Relaxed crystal structures

RhHf6Mo11O48 (Cm), relaxed in r2SCAN+rVV10:
{"group": "Cm", "cell": {"a": 9.947, "b": 17.433, "c": 11.408, "beta": 91.09}, "sites": [["Rh", "2a", 0, 0, 0], ["Hf", "2a", 0.3522, 0, 0.1218], ["Hf", "2a", 0.3786, 0, 0.7059], ["Hf", "4b", 0.3756, 0.335, 0.1812], ["Hf", "4b", 0.3766, 0.3315, 0.6452], ["Mo", "2a", 0.0592, 0, 0.5145], ["Mo", "2a", 0.6843, 0, 0.3117], ["Mo", "2a", 0.7286, 0, 0.8194], ["Mo", "4b", 0.0325, 0.3438, 0.5128], ["Mo", "4b", 0.0441, 0.3277, 0.0109], ["Mo", "4b", 0.2016, 0.174, 0.8207], ["Mo", "4b", 0.217, 0.1599, 0.3188], ["O", "2a", 0.0119, 0, 0.8507], ["O", "2a", 0.0921, 0, 0.369], ["O", "2a", 0.1864, 0, 0.0296], ["O", "2a", 0.2107, 0, 0.6012], ["O", "2a", 0.5348, 0, 0.2257], ["O", "2a", 0.5508, 0, 0.8174], ["O", "2a", 0.651, 0, 0.4584], ["O", "2a", 0.7879, 0, 0.9662], ["O", "4b", 0.0071, 0.3599, 0.3668], ["O", "4b", 0.035, 0.1598, 0.7624], ["O", "4b", 0.0397, 0.1669, 0.295], ["O", "4b", 0.0496, 0.3127, 0.8628], ["O", "4b", 0.1996, 0.191, 0.9674], ["O", "4b", 0.2092, 0.3352, 0.537], ["O", "4b", 0.2101, 0.3421, 0.0693], ["O", "4b", 0.2449, 0.1442, 0.4656], ["O", "4b", 0.2821, 0.4168, 0.7457], ["O", "4b", 0.2835, 0.0853, 0.2312], ["O", "4b", 0.2848, 0.2512, 0.2792], ["O", "4b", 0.2872, 0.2491, 0.7455], ["O", "4b", 0.2866, 0.4182, 0.2803], ["O", "4b", 0.2917, 0.0865, 0.8013], ["O", "4b", 0.4524, 0.0859, 0.0303], ["O", "4b", 0.4588, 0.249, 0.0825], ["O", "4b", 0.4608, 0.4172, 0.5468], ["O", "4b", 0.4664, 0.2487, 0.5493], ["O", "4b", 0.4681, 0.083, 0.6063], ["O", "4b", 0.4783, 0.4131, 0.0817]]}

Hf6OsMo11O48 (Cm), relaxed in r2SCAN+rVV10:
{"group": "Cm", "cell": {"a": 9.922, "b": 17.507, "c": 11.392, "beta": 91.4}, "sites": [["Hf", "2a", 0, 0, 0], ["Hf", "2a", 0.0308, 0, 0.5837], ["Hf", "4b", 0.0063, 0.3319, 0.0598], ["Hf", "4b", 0.0099, 0.3333, 0.5231], ["Os", "2a", 0.3877, 0, 0.7007], ["Mo", "2a", 0.3232, 0, 0.1899], ["Mo", "2a", 0.6465, 0, 0.8846], ["Mo", "2a", 0.6986, 0, 0.3943], ["Mo", "4b", 0.1671, 0.1589, 0.3863], ["Mo", "4b", 0.1786, 0.1731, 0.8859], ["Mo", "4b", 0.3414, 0.3283, 0.6942], ["Mo", "4b", 0.3506, 0.3432, 0.1933], ["O", "2a", 0.1696, 0, 0.1051], ["O", "2a", 0.2013, 0, 0.6781], ["O", "2a", 0.2924, 0, 0.3361], ["O", "2a", 0.3911, 0, 0.8543], ["O", "2a", 0.6003, 0, 0.7327], ["O", "2a", 0.7286, 0, 0.2473], ["O", "2a", 0.8251, 0, 0.8904], ["O", "2a", 0.8512, 0, 0.4778], ["O", "4b", 0.0878, 0.0862, 0.9057], ["O", "4b", 0.0962, 0.2492, 0.9608], ["O", "4b", 0.0976, 0.4182, 0.4271], ["O", "4b", 0.1013, 0.2504, 0.4251], ["O", "4b", 0.1014, 0.4156, 0.9592], ["O", "4b", 0.103, 0.0851, 0.4766], ["O", "4b", 0.1379, 0.1428, 0.2396], ["O", "4b", 0.173, 0.3347, 0.1707], ["O", "4b", 0.1735, 0.3415, 0.6376], ["O", "4b", 0.1799, 0.1898, 0.7388], ["O", "4b", 0.3389, 0.3116, 0.8417], ["O", "4b", 0.3451, 0.1659, 0.4091], ["O", "4b", 0.3462, 0.1597, 0.9433], ["O", "4b", 0.3785, 0.3589, 0.3396], ["O", "4b", 0.4102, 0.0896, 0.6272], ["O", "4b", 0.4126, 0.4169, 0.1003], ["O", "4b", 0.4166, 0.2513, 0.1555], ["O", "4b", 0.4214, 0.0825, 0.1576], ["O", "4b", 0.4246, 0.2527, 0.6194], ["O", "4b", 0.432, 0.4151, 0.6757]]}

Hf6RuMo11O48 (Cm), relaxed in r2SCAN+rVV10:
{"group": "Cm", "cell": {"a": 9.942, "b": 17.483, "c": 11.378, "beta": 91.22}, "sites": [["Hf", "2a", 0, 0, 0], ["Hf", "2a", 0.0277, 0, 0.5837], ["Hf", "4b", 0.0053, 0.3321, 0.0594], ["Hf", "4b", 0.008, 0.3339, 0.5243], ["Ru", "2a", 0.3817, 0, 0.7011], ["Mo", "2a", 0.3221, 0, 0.1904], ["Mo", "2a", 0.6478, 0, 0.8839], ["Mo", "2a", 0.6969, 0, 0.3942], ["Mo", "4b", 0.1657, 0.1592, 0.3872], ["Mo", "4b", 0.178, 0.1732, 0.8854], ["Mo", "4b", 0.339, 0.328, 0.6951], ["Mo", "4b", 0.3492, 0.3431, 0.1932], ["O", "2a", 0.1696, 0, 0.1046], ["O", "2a", 0.1977, 0, 0.6783], ["O", "2a", 0.2901, 0, 0.3366], ["O", "2a", 0.383, 0, 0.8523], ["O", "2a", 0.5998, 0, 0.7341], ["O", "2a", 0.7279, 0, 0.2471], ["O", "2a", 0.8261, 0, 0.8908], ["O", "2a", 0.8486, 0, 0.4786], ["O", "4b", 0.0873, 0.0862, 0.9047], ["O", "4b", 0.0938, 0.2489, 0.9599], ["O", "4b", 0.0956, 0.4182, 0.4267], ["O", "4b", 0.0989, 0.2507, 0.4259], ["O", "4b", 0.0988, 0.4157, 0.9578], ["O", "4b", 0.1001, 0.0851, 0.4767], ["O", "4b", 0.1376, 0.1432, 0.2403], ["O", "4b", 0.1722, 0.3347, 0.1694], ["O", "4b", 0.172, 0.3416, 0.6375], ["O", "4b", 0.1807, 0.1901, 0.7382], ["O", "4b", 0.3352, 0.312, 0.843], ["O", "4b", 0.3432, 0.1662, 0.411], ["O", "4b", 0.3446, 0.1598, 0.9441], ["O", "4b", 0.3758, 0.359, 0.3397], ["O", "4b", 0.4082, 0.0887, 0.6284], ["O", "4b", 0.413, 0.4167, 0.1007], ["O", "4b", 0.4158, 0.2511, 0.1561], ["O", "4b", 0.4206, 0.0825, 0.1583], ["O", "4b", 0.4235, 0.2523, 0.6215], ["O", "4b", 0.4298, 0.4148, 0.6762]]}

Hf6IrMo11O48 (Cm), relaxed in r2SCAN+rVV10:
{"group": "Cm", "cell": {"a": 9.943, "b": 17.449, "c": 11.43, "beta": 91.09}, "sites": [["Hf", "2a", 0, 0, 0], ["Hf", "2a", 0.0261, 0, 0.583], ["Hf", "4b", 0.0012, 0.3313, 0.0606], ["Hf", "4b", 0.0025, 0.3346, 0.5231], ["Ir", "2a", 0.3801, 0, 0.7062], ["Mo", "2a", 0.3191, 0, 0.1908], ["Mo", "2a", 0.6498, 0, 0.8877], ["Mo", "2a", 0.6935, 0, 0.3934], ["Mo", "4b", 0.1609, 0.1597, 0.3857], ["Mo", "4b", 0.1764, 0.1741, 0.8852], ["Mo", "4b", 0.3345, 0.3278, 0.6936], ["Mo", "4b", 0.3454, 0.344, 0.1925], ["O", "2a", 0.1671, 0, 0.1048], ["O", "2a", 0.1927, 0, 0.6736], ["O", "2a", 0.2867, 0, 0.3362], ["O", "2a", 0.3653, 0, 0.8566], ["O", "2a", 0.5889, 0, 0.7406], ["O", "2a", 0.7267, 0, 0.247], ["O", "2a", 0.8273, 0, 0.8882], ["O", "2a", 0.8431, 0, 0.4791], ["O", "4b", 0.0861, 0.0868, 0.9051], ["O", "4b", 0.0911, 0.2495, 0.9597], ["O", "4b", 0.0914, 0.4182, 0.4249], ["O", "4b", 0.0933, 0.251, 0.4249], ["O", "4b", 0.0946, 0.0854, 0.4736], ["O", "4b", 0.097, 0.417, 0.9614], ["O", "4b", 0.1332, 0.1437, 0.2392], ["O", "4b", 0.1684, 0.3417, 0.6348], ["O", "4b", 0.1686, 0.335, 0.1687], ["O", "4b", 0.1783, 0.1903, 0.7386], ["O", "4b", 0.3285, 0.3125, 0.8413], ["O", "4b", 0.3383, 0.1668, 0.4098], ["O", "4b", 0.3432, 0.16, 0.9433], ["O", "4b", 0.3712, 0.36, 0.3382], ["O", "4b", 0.4019, 0.0874, 0.6234], ["O", "4b", 0.4092, 0.4172, 0.099], ["O", "4b", 0.4118, 0.2516, 0.1559], ["O", "4b", 0.4172, 0.0828, 0.1584], ["O", "4b", 0.42, 0.2515, 0.6219], ["O", "4b", 0.4257, 0.4144, 0.6748]]}

AuHf6Mo11O48 (P1), relaxed in r2SCAN+rVV10:
{"group": "P1", "cell": {"a": 9.86, "b": 10.071, "c": 11.324, "alpha": 90.16, "beta": 91.68, "gamma": 119.59}, "sites": [["Hf", "1a", 0, 0, 0], ["Hf", "1a", 0.0137, 0.0188, 0.5069], ["Hf", "1a", 0.34, 0.6773, 0.0157], ["Hf", "1a", 0.6647, 0.3401, 0.9561], ["Hf", "1a", 0.3441, 0.6824, 0.4455], ["Hf", "1a", 0.7094, 0.3517, 0.5315], ["Au", "1a", 0.077, 0.3661, 0.6454], ["Mo", "1a", 0.9891, 0.6771, 0.3344], ["Mo", "1a", 0.6647, 0.6817, 0.6432], ["Mo", "1a", 0.3581, 0.3366, 0.3479], ["Mo", "1a", 0.356, 0.9994, 0.6426], ["Mo", "1a", 0.6915, 0.0335, 0.3343], ["Mo", "1a", 0.6624, 0.9884, 0.8358], ["Mo", "1a", 0.3504, 0.0302, 0.1435], ["Mo", "1a", 0.3099, 0.3354, 0.8347], ["Mo", "1a", 0.6812, 0.6618, 0.1477], ["Mo", "1a", 0.0176, 0.6757, 0.8335], ["Mo", "1a", 0.9906, 0.3396, 0.1419], ["O", "1a", 0.0136, 0.1857, 0.086], ["O", "1a", 1.0176, 0.8327, 0.9076], ["O", "1a", 0.8224, 0.8475, 0.0964], ["O", "1a", 0.1858, 0.1557, 0.8964], ["O", "1a", 0.1571, 1.0006, 0.1238], ["O", "1a", 0.8485, 0.0082, 0.8755], ["O", "1a", 0.855, 1.0144, 0.3805], ["O", "1a", 0.1945, 0.0283, 0.611], ["O", "1a", 0.1841, 0.1933, 0.4136], ["O", "1a", 0.8404, 0.8427, 0.5964], ["O", "1a", 0.0216, 0.8515, 0.3996], ["O", "1a", 0.9729, 0.142, 0.6279], ["O", "1a", 0.0542, 0.3108, 0.813], ["O", "1a", 0.9269, 0.6606, 0.1876], ["O", "1a", 0.645, 0.6962, 0.7913], ["O", "1a", 0.361, 0.2893, 0.2027], ["O", "1a", 0.35, 0.9542, 0.7885], ["O", "1a", 0.703, 0.0728, 0.1866], ["O", "1a", 0.6223, 0.9482, 0.6884], ["O", "1a", 0.408, 0.0544, 0.2889], ["O", "1a", 0.2828, 0.3698, 0.6798], ["O", "1a", 0.6856, 0.6423, 0.2973], ["O", "1a", 0.0356, 0.7081, 0.6865], ["O", "1a", 0.9739, 0.3308, 0.2909], ["O", "1a", 0.1652, 0.5127, 0.1141], ["O", "1a", 0.8341, 0.5091, 0.857], ["O", "1a", 0.5036, 0.6661, 0.1228], ["O", "1a", 0.4918, 0.3408, 0.8394], ["O", "1a", 0.3282, 0.8481, 0.1005], ["O", "1a", 0.6773, 0.1697, 0.8648], ["O", "1a", 0.5243, 0.8496, 0.355], ["O", "1a", 0.5275, 0.1783, 0.6222], ["O", "1a", 0.3457, 0.5083, 0.3513], ["O", "1a", 0.6825, 0.516, 0.6232], ["O", "1a", 0.174, 0.6854, 0.3345], ["O", "1a", 0.8803, 0.3628, 0.6287], ["O", "1a", 0.1594, 0.5258, 0.5398], ["O", "1a", 0.8575, 0.5177, 0.4165], ["O", "1a", 0.4979, 0.6616, 0.5614], ["O", "1a", 0.5226, 0.3515, 0.4251], ["O", "1a", 0.3413, 0.8496, 0.5481], ["O", "1a", 0.6905, 0.1797, 0.4222], ["O", "1a", 0.5172, 0.8416, 0.9229], ["O", "1a", 0.4896, 0.1688, 0.0479], ["O", "1a", 0.3373, 0.4888, 0.9253], ["O", "1a", 0.6495, 0.4993, 0.06], ["O", "1a", 0.1711, 0.6422, 0.8876], ["O", "1a", 0.8355, 0.3555, 0.0695]]}

PdHf6Mo11O48 (Cm), relaxed in r2SCAN+rVV10:
{"group": "Cm", "cell": {"a": 9.897, "b": 17.485, "c": 11.355, "beta": 91.99}, "sites": [["Pd", "2a", 0, 0, 0], ["Hf", "2a", 0.3551, 0, 0.1093], ["Hf", "2a", 0.398, 0, 0.6987], ["Hf", "4b", 0.3814, 0.3334, 0.1738], ["Hf", "4b", 0.3874, 0.3318, 0.6389], ["Mo", "2a", 0.0708, 0, 0.5085], ["Mo", "2a", 0.6921, 0, 0.3014], ["Mo", "2a", 0.7527, 0, 0.8174], ["Mo", "4b", 0.0433, 0.343, 0.5037], ["Mo", "4b", 0.0515, 0.3279, 0.0024], ["Mo", "4b", 0.216, 0.1725, 0.8122], ["Mo", "4b", 0.2245, 0.1585, 0.3105], ["O", "2a", 0.099, 0, 0.3617], ["O", "2a", 0.1935, 0, 0.007], ["O", "2a", 0.2265, 0, 0.5923], ["O", "2a", 0.5378, 0, 0.2197], ["O", "2a", 0.5726, 0, 0.811], ["O", "2a", 0.6646, 0, 0.4491], ["O", "2a", 0.7926, 0, 0.9736], ["O", "2a", 0.9864, 0, 0.8426], ["O", "4b", 0.0126, 0.3576, 0.3566], ["O", "4b", 0.0453, 0.1654, 0.2916], ["O", "4b", 0.0455, 0.1576, 0.7595], ["O", "4b", 0.0475, 0.3108, 0.8544], ["O", "4b", 0.2208, 0.1914, 0.9591], ["O", "4b", 0.2219, 0.3355, 0.5244], ["O", "4b", 0.2227, 0.3428, 0.0531], ["O", "4b", 0.2586, 0.1437, 0.4577], ["O", "4b", 0.2859, 0.0841, 0.2203], ["O", "4b", 0.2885, 0.2501, 0.2679], ["O", "4b", 0.2911, 0.4153, 0.74], ["O", "4b", 0.2923, 0.249, 0.7335], ["O", "4b", 0.2932, 0.4181, 0.2676], ["O", "4b", 0.3085, 0.0863, 0.7912], ["O", "4b", 0.4604, 0.0858, 0.0234], ["O", "4b", 0.4731, 0.4174, 0.542], ["O", "4b", 0.4748, 0.249, 0.0797], ["O", "4b", 0.4799, 0.249, 0.5449], ["O", "4b", 0.4838, 0.0828, 0.5972], ["O", "4b", 0.4984, 0.4089, 0.0758]]}

PtHf6Mo11O48 (Cm), relaxed in r2SCAN+rVV10:
{"group": "Cm", "cell": {"a": 9.896, "b": 17.502, "c": 11.384, "beta": 91.81}, "sites": [["Pt", "2a", 0, 0, 0], ["Hf", "2a", 0.358, 0, 0.1105], ["Hf", "2a", 0.3986, 0, 0.6986], ["Hf", "4b", 0.3837, 0.3327, 0.1753], ["Hf", "4b", 0.3898, 0.3316, 0.6386], ["Mo", "2a", 0.0728, 0, 0.5086], ["Mo", "2a", 0.6948, 0, 0.3019], ["Mo", "2a", 0.7528, 0, 0.8148], ["Mo", "4b", 0.0457, 0.3433, 0.5043], ["Mo", "4b", 0.0537, 0.3281, 0.0035], ["Mo", "4b", 0.2176, 0.1728, 0.8121], ["Mo", "4b", 0.2269, 0.1583, 0.3118], ["O", "2a", 0.1014, 0, 0.3622], ["O", "2a", 0.1948, 0, 0.0128], ["O", "2a", 0.2282, 0, 0.5923], ["O", "2a", 0.5409, 0, 0.2204], ["O", "2a", 0.5731, 0, 0.8106], ["O", "2a", 0.6669, 0, 0.4493], ["O", "2a", 0.7938, 0, 0.9712], ["O", "2a", 0.9892, 0, 0.8423], ["O", "4b", 0.0152, 0.3581, 0.3578], ["O", "4b", 0.0474, 0.1581, 0.759], ["O", "4b", 0.0479, 0.1652, 0.2918], ["O", "4b", 0.0513, 0.3109, 0.8559], ["O", "4b", 0.2216, 0.191, 0.9587], ["O", "4b", 0.2242, 0.3353, 0.5248], ["O", "4b", 0.2244, 0.3422, 0.0555], ["O", "4b", 0.2597, 0.1431, 0.4586], ["O", "4b", 0.2895, 0.0844, 0.2217], ["O", "4b", 0.291, 0.25, 0.2703], ["O", "4b", 0.2922, 0.4156, 0.738], ["O", "4b", 0.295, 0.2493, 0.7342], ["O", "4b", 0.296, 0.4182, 0.268], ["O", "4b", 0.3095, 0.0864, 0.791], ["O", "4b", 0.4631, 0.0855, 0.0237], ["O", "4b", 0.4754, 0.2483, 0.0805], ["O", "4b", 0.4753, 0.4174, 0.5421], ["O", "4b", 0.4818, 0.2487, 0.5449], ["O", "4b", 0.4859, 0.0827, 0.5978], ["O", "4b", 0.4977, 0.4085, 0.0751]]}

HfMo2O8 (P-31m), no spin, relaxed in r2SCAN+rVV10:
{"group": "P-31m", "cell": {"a": 10.064, "c": 11.382}, "sites": [["Hf", "2e", 0, 0, 0.2135], ["Hf", "4h", "1/3", "2/3", 0.2666], ["Mo", "6k", 0.3171, 0, 0.4015], ["Mo", "6k", 0.3474, 0, 0.9048], ["O", "6k", 0.1694, 0, 0.3145], ["O", "6k", 0.1714, 0, 0.8863], ["O", "6k", 0.2824, 0, 0.5482], ["O", "6k", 0.3744, 0, 0.0529], ["O", "12l", 0.1643, 0.4991, 0.3698], ["O", "12l", 0.1705, 0.4955, 0.8377]]}
